Relaxed structures from a DFT study of interstitial F in amorphous In-Ga-Zn oxide (In:Ga:Zn = 2:1:1)

They can include metastable forms and reference structures, such as a clean host or a free molecule. Learned potentials proposed many of the starting structures, and made any amorphous part.

A periodic cell (FGa18In36O99Zn18, charge -1), relaxed in r2SCAN:
172
Lattice="13.1901 0 0 0 13.1901 0 0 0 13.1901" pbc="T T T"
O 12.992 12.958 0.045
O 1.96 1.375 0.143
O 6.48 4.107 0.078
In 7.029 2.109 0.23
O 10.979 1.773 0.339
O 4.38 6.512 0.254
O 1.299 10.35 0.332
O 2.846 4.293 0.445
O 10.015 11.49 0.402
Ga 9.277 4.884 0.55
In 5.73 11.565 0.607
O 11.099 4.967 0.705
In 9.804 9.532 0.682
Zn 4.74 4.527 0.83
Zn 7.132 7.299 1.002
O 4.795 2.312 1.064
O 11.834 8.85 1.076
O 4.242 10.148 1.125
Ga 1.941 2.946 1.204
O 0.118 3.291 1.182
O 8.67 3.225 1.285
O 1.941 7.234 1.362
Zn 12.404 1.58 1.63
In 3.889 8.142 1.582
In 0.605 11.877 1.667
O 8.249 5.818 1.875
O 8.52 8.52 1.939
Zn 9.817 1.813 1.974
O 7.163 1.066 2.108
O 7.182 11.303 2.112
O 4.508 12.882 2.054
Ga 5.338 1.277 2.472
O 5.845 7.912 2.493
In 11.931 4.581 2.582
O 9.797 0.05 2.775
In 7.456 4.035 2.848
O 5.516 4.699 2.776
Zn 6.953 9.523 2.833
Ga 8.037 12.763 2.84
O 0.003 0.402 2.909
O 2.495 2.506 2.886
Ga 12.051 9.152 2.927
O 12.308 10.961 2.886
O 2.026 11.366 3.026
O 11.194 2.706 3.076
In 1.637 6.782 3.372
In 9.115 7.044 3.435
Ga 3.624 12.097 3.45
O 3.072 8.39 3.498
O 0.464 5.007 3.632
O 10.787 5.877 3.771
O 0 8.034 3.793
In 11.489 12.644 3.943
Zn 1.418 1.34 3.989
In 3.853 3.692 3.964
O 3.309 5.681 3.973
In 5.28 6.526 3.983
O 10.532 8.626 3.986
O 5.328 2.126 4.053
O 4.722 10.836 4.24
O 8.283 2.99 4.397
O 7.58 12.938 4.649
O 7.445 9.795 4.691
O 2.793 0.046 4.755
Zn 10.226 2.762 4.807
O 7.475 6.675 4.777
Zn 1.333 11.669 4.826
Ga 3.713 9.365 4.868
Zn 9.369 9.729 5.102
In 11.896 7.131 5.192
O 10.409 11.303 5.288
O 10.758 0.92 5.424
In 6.818 1.818 5.465
O 4.791 7.945 5.543
O 0.759 2.163 5.6
In 0.371 4.182 5.56
F 5.364 5.081 5.574
In 6.25 11.448 5.562
O 2.347 10.265 5.719
O 12.961 12.32 5.659
O 3.416 3.014 5.888
O 11.553 3.663 5.993
O 0.34 6.142 6.25
In 6.947 8.392 6.213
In 9.253 12.854 6.192
O 5.388 0.147 6.403
Zn 12.452 1.214 6.375
Zn 7.343 5.248 6.499
In 3.38 0.938 6.619
O 10.552 6.487 6.646
O 12.173 8.758 6.774
In 11.947 10.852 6.801
O 8.902 9.038 6.934
O 6.359 3.327 7.023
O 8.879 4.216 7.02
O 5.551 9.979 6.994
O 8.036 1.151 7.06
Ga 10.616 4.742 7.145
O 7.73 11.639 7.128
Ga 4.534 3.704 7.194
O 6.54 6.803 7.517
In 4.291 7.184 7.454
Zn 0.547 7.601 7.504
In 2.171 10.511 7.71
Zn 10.288 7.929 7.807
O 2.381 8.258 7.783
O 3.938 5.231 8.039
O 10.451 11.966 7.961
O 2.494 12.706 7.99
In 6.579 13.118 8.141
O 4.063 2.194 8.245
O 12.649 1.123 8.281
In 8.092 2.79 8.39
O 0.181 10.936 8.424
In 8.797 10.453 8.563
Zn 0.631 12.952 8.835
O 11.325 4.5 8.857
O 9.911 1.779 9.014
In 5.323 10.054 9.069
Zn 7.119 7.277 9.341
O 4.627 8.135 9.29
O 10.592 9.32 9.298
Ga 10.043 13.188 9.311
O 9.085 7.02 9.448
In 11.851 2.563 9.524
O 0.364 7.884 9.509
O 6.625 1.416 9.633
O 7.285 9.341 9.613
O 3.102 10.413 9.556
O 5.439 12.078 9.602
Zn 12.551 9.675 9.709
O 8.452 12.29 9.689
O 8.079 4.243 9.793
Ga 4.903 2.159 9.863
Zn 4.235 5.294 9.949
In 2.565 8.304 10.046
In 3.299 12.443 10.179
In 9.879 5.159 10.328
O 5.109 3.758 10.65
Ga 10.037 8.11 10.634
O 5.926 6.413 10.668
O 1.248 12.832 10.663
O 3.789 1.155 10.877
O 10.918 0.194 10.956
O 3.117 6.461 10.967
O 11.228 6.764 11.041
Ga 13.031 6.779 10.954
O 13.128 2.272 11.25
In 7.098 12.925 11.153
O 10.675 3.338 11.281
In 6.884 4.72 11.371
Zn 7.384 9.396 11.622
O 12.256 10.08 11.604
O 0.436 5.226 11.726
Ga 10.123 1.656 11.932
Ga 4.882 7.439 11.884
O 3.581 8.903 11.873
Ga 0.778 0.817 11.972
O 8.353 1.315 12.009
O 9.218 8.874 12.018
O 8.746 5.509 12.142
O 0.84 7.85 12.092
O 6.875 11.125 12.152
In 11.469 11.89 12.293
O 3.637 11.985 12.322
In 12.34 3.794 12.557
O 6.367 8.214 12.728
O 5.952 0.356 12.805
In 2.141 6.089 12.831
In 3.922 0.878 12.93
Ga 3.057 10.352 12.896
Ga 13.173 9.166 12.976

A periodic cell (FGa18In36O99Zn18, charge -1), relaxed in HSE06:
172
Lattice="13.1901 0 0 0 13.1901 0 0 0 13.1901" pbc="T T T"
O 6.462 4.075 0.031
O 13.025 12.93 0.032
O 1.977 1.395 0.119
In 7.026 2.098 0.223
O 4.38 6.528 0.25
O 1.306 10.346 0.349
O 10.96 1.704 0.358
O 2.847 4.304 0.434
O 10.037 11.454 0.422
Ga 9.267 4.873 0.547
In 5.735 11.566 0.617
O 11.091 4.944 0.698
In 9.821 9.505 0.675
Zn 4.744 4.528 0.82
Zn 7.126 7.308 1.009
O 4.793 2.292 1.056
O 11.837 8.858 1.091
O 4.257 10.129 1.094
Ga 1.947 2.954 1.189
O 0.121 3.296 1.165
O 8.646 3.226 1.287
O 1.971 7.213 1.374
In 3.89 8.144 1.591
Zn 12.388 1.619 1.665
In 0.6 11.879 1.678
O 8.257 5.81 1.879
O 8.532 8.514 1.935
Zn 9.797 1.803 1.973
O 7.171 1.055 2.094
O 7.173 11.306 2.119
O 4.522 12.875 2.076
Ga 5.351 1.272 2.463
O 5.838 7.91 2.497
In 11.915 4.607 2.575
O 9.793 0.044 2.801
O 5.525 4.7 2.771
Zn 6.974 9.519 2.837
Ga 8.035 12.758 2.848
O 13.18 0.404 2.912
O 2.49 2.531 2.878
In 7.456 4.04 2.852
Ga 12.056 9.153 2.939
O 12.325 10.959 2.905
O 2.03 11.397 3.025
O 11.174 2.738 3.058
In 1.643 6.779 3.37
In 9.118 7.048 3.43
O 3.074 8.387 3.502
Ga 3.625 12.112 3.469
O 0.442 5.027 3.623
O 10.793 5.907 3.765
O 0.001 8.024 3.793
Zn 1.421 1.359 3.99
O 5.348 2.132 4.036
In 3.859 3.686 3.962
O 3.318 5.673 3.968
In 5.278 6.527 3.979
O 10.532 8.632 3.988
In 11.489 12.636 3.951
O 4.71 10.851 4.27
O 8.271 2.998 4.396
O 7.452 9.803 4.693
O 7.578 12.939 4.655
O 2.788 0.058 4.767
Zn 10.223 2.755 4.799
O 7.481 6.712 4.758
Zn 1.335 11.664 4.83
Ga 3.708 9.368 4.87
Zn 9.377 9.735 5.114
In 11.897 7.15 5.2
O 10.409 11.314 5.307
O 10.761 0.916 5.426
In 6.816 1.827 5.466
In 0.323 4.208 5.543
O 4.782 7.943 5.542
O 0.731 2.211 5.572
F 5.399 5.082 5.554
In 6.266 11.447 5.563
O 2.351 10.266 5.734
O 12.956 12.311 5.661
O 3.451 2.983 5.876
O 11.526 3.68 5.988
In 6.949 8.389 6.195
In 9.255 12.864 6.194
O 0.327 6.146 6.253
O 5.403 0.141 6.409
Zn 12.457 1.229 6.373
Zn 7.32 5.242 6.528
In 3.409 0.92 6.621
O 10.581 6.489 6.664
O 12.181 8.78 6.767
In 11.946 10.863 6.811
O 8.888 9.042 6.94
O 6.35 3.315 7.031
O 8.866 4.229 7.043
O 5.587 9.974 6.983
O 8.035 1.156 7.053
O 7.741 11.652 7.13
Ga 4.525 3.69 7.2
Ga 10.604 4.745 7.156
In 4.291 7.184 7.442
O 6.539 6.818 7.507
Zn 0.543 7.61 7.511
In 2.155 10.517 7.715
Zn 10.251 7.919 7.817
O 2.383 8.258 7.785
O 3.945 5.236 8.019
O 10.444 11.963 7.972
O 2.503 12.703 7.979
In 6.59 13.114 8.138
O 4.05 2.187 8.244
O 12.668 1.151 8.279
In 8.102 2.781 8.39
O 0.178 10.941 8.425
In 8.791 10.453 8.56
Zn 0.652 12.976 8.827
O 11.299 4.471 8.866
O 9.91 1.759 9.023
In 5.332 10.055 9.04
Zn 7.099 7.294 9.338
O 4.635 8.141 9.26
O 10.577 9.309 9.306
Ga 10.029 13.172 9.329
In 11.839 2.55 9.532
O 9.069 7.003 9.459
O 0.385 7.899 9.535
O 3.117 10.414 9.532
O 6.624 1.4 9.622
O 7.283 9.353 9.614
O 5.442 12.066 9.58
Zn 12.541 9.681 9.721
O 8.443 12.277 9.697
O 8.092 4.203 9.814
Ga 4.909 2.153 9.85
Zn 4.214 5.299 9.941
In 2.588 8.303 10.02
In 3.311 12.433 10.177
In 9.872 5.141 10.338
O 5.114 3.764 10.6
Ga 10.024 8.091 10.632
O 1.278 12.862 10.648
O 5.911 6.414 10.666
O 3.825 1.133 10.871
O 10.9 0.175 10.971
O 3.098 6.469 10.959
O 11.228 6.752 11.011
Ga 13.031 6.785 10.966
In 7.094 12.921 11.156
O 13.111 2.261 11.254
O 10.681 3.324 11.302
In 6.872 4.723 11.348
Zn 7.394 9.414 11.629
O 12.262 10.105 11.619
O 0.439 5.227 11.723
Ga 10.119 1.645 11.946
Ga 4.884 7.448 11.889
O 3.569 8.903 11.852
Ga 0.785 0.817 11.971
O 8.347 1.305 12.013
O 9.225 8.862 12.021
O 8.738 5.487 12.138
O 0.802 7.829 12.142
O 6.871 11.137 12.164
In 11.468 11.901 12.322
O 3.624 11.984 12.317
In 12.355 3.8 12.546
O 6.378 8.207 12.712
O 5.949 0.348 12.807
In 2.143 6.098 12.829
In 3.926 0.871 12.917
Ga 3.056 10.348 12.889
Ga 13.17 9.182 12.985
